Relaxed structures: I41/amd Sn(110) on I4/mcm CoSn2(101)

4 cells of Sn(110) on 2 of CoSn2(101), with [001] along [010]; the film is strained by +0.6% and −1.3% in the plane and +0.4% along its normal. The learned potential PET-MAD placed the film on the substrate, for up to three pairs of terminations. DFT then relaxed up to 6 Å on each side of the interface, with the rest of the substrate held and the rest of the film rigid, and the same atoms of each slab alone.

The interface (Co12Sn48), relaxed in r2SCAN+rVV10:
60
Lattice="-3.7989 5.013 0 -6.6152 -5.013 0 0 0 38.4" pbc="T T F"
Sn -6.637 0.571 7.676
Sn -1.43 0.571 7.676
Sn -4.319 -1.73 8.159
Co -9.229 0.824 8.234
Co -4.021 0.824 8.234
Sn -2.911 3.283 8.159
Sn -6.845 -2.468 9.658
Sn -5.437 2.545 9.658
Co -5.512 -0.215 10.136
Co -0.305 -0.215 10.136
Sn -8.083 0.428 10.438
Sn -2.876 0.429 10.438
Sn -4.293 -1.945 11.733
Sn -2.885 3.068 11.733
Co -6.904 -1.284 12.13
Co -1.697 -1.284 12.13
Sn -6.956 -3.946 12.431
Sn -5.548 1.067 12.431
Sn -8.23 0.315 13.832
Sn -3.017 0.327 13.825
Co -8.296 -2.358 14.134
Co -6.891 2.664 14.15
Sn -5.687 -1.705 14.495
Sn -4.27 3.338 14.509
Sn -5.699 0.96 15.803
Sn -7.099 -4.057 15.886
Co -8.299 1.586 16.181
Co -3.082 1.639 16.162
Sn -8.372 -1.121 16.595
Sn -3.15 -1.12 16.551
Sn -5.759 -1.833 17.973
Co -4.554 0.493 18.051
Sn -4.403 3.163 18.053
Co -9.696 0.532 18.271
Sn -2.043 1.038 18.55
Sn -7.124 1.063 18.559
Sn -8.727 -1.101 20.216
Sn -6.52 -3.322 20.581
Sn -4.372 0.169 20.553
Sn -6.21 2.886 20.651
Sn -6.572 -0.418 22.506
Sn -2.13 0.818 22.546
Sn -3.956 3.332 22.57
Sn -4.469 -2.869 22.756
Sn -5.293 1.485 24.644
Sn -7.637 -2.273 24.684
Sn -3.373 -0.913 24.716
Sn -9.534 0.245 24.701
Sn -5.495 -1.657 26.753
Sn -1.237 -0.403 26.753
Sn -7.394 0.85 26.753
Sn -3.137 2.103 26.753
Sn -6.669 -3.538 28.886
Sn -8.568 -1.032 28.886
Sn -4.311 0.222 28.886
Sn -6.21 2.728 28.886
Sn -4.546 -2.901 30.867
Sn -6.445 -0.394 30.867
Sn -2.188 0.859 30.867
Sn -4.087 3.366 30.867

The strained slab of I41/amd Sn(110) alone (Sn24), relaxed in r2SCAN+rVV10:
24
Lattice="-3.7989 5.013 0 -6.6152 -5.013 0 0 0 24" pbc="T T F"
Sn -6.569 -4.348 6.802
Sn -8.468 -1.841 6.803
Sn -4.211 -0.589 6.803
Sn -6.111 1.917 6.803
Sn -4.686 -3.07 8.718
Sn -6.585 -0.563 8.718
Sn -2.328 0.691 8.718
Sn -4.228 3.198 8.717
Sn -7.499 -2.827 10.994
Sn -3.241 -1.573 10.994
Sn -9.398 -0.32 10.994
Sn -5.141 0.933 10.994
Sn -5.524 -1.767 13.019
Sn -1.267 -0.513 13.019
Sn -7.424 0.74 13.019
Sn -3.167 1.993 13.019
Sn -6.698 -3.648 15.152
Sn -8.598 -1.142 15.152
Sn -4.34 0.112 15.152
Sn -6.24 2.618 15.152
Sn -4.575 -3.01 17.133
Sn -6.475 -0.504 17.133
Sn -2.217 0.749 17.133
Sn -4.117 3.256 17.133
